Relaxed point defects in TbNi4B (P6/mmm)

Each is one defect in a periodic cell, named by the atoms that it adds and removes. Nearby atoms may have rearranged, and its site needn't be the most stable one. Unless it was free, the lattice is the bulk crystal's, which may come from another functional.

One interstitial N atom (B2NNi8Tb2), relaxed in r2SCAN with the lattice free:
13
Lattice="2.7153 4.413 0 2.4641 -4.2679 0 0.0001 0 -6.8181" pbc="T T T"
Ni 3.963 2.248 -4.938
Ni 2.606 0.042 -4.76
Ni 1.374 2.175 -4.76
B 2.481 -1.453 -3.444
B 2.73 1.536 -3.444
Tb 2.731 4.382 -3.444
Ni 2.606 0.042 -2.128
Ni 1.374 2.175 -2.128
Ni 3.963 2.248 -1.949
Ni 2.804 -1.266 -0.035
Ni 2.407 1.349 -0.035
N 3.963 2.248 -0.035
Tb 2.731 4.382 -0.035
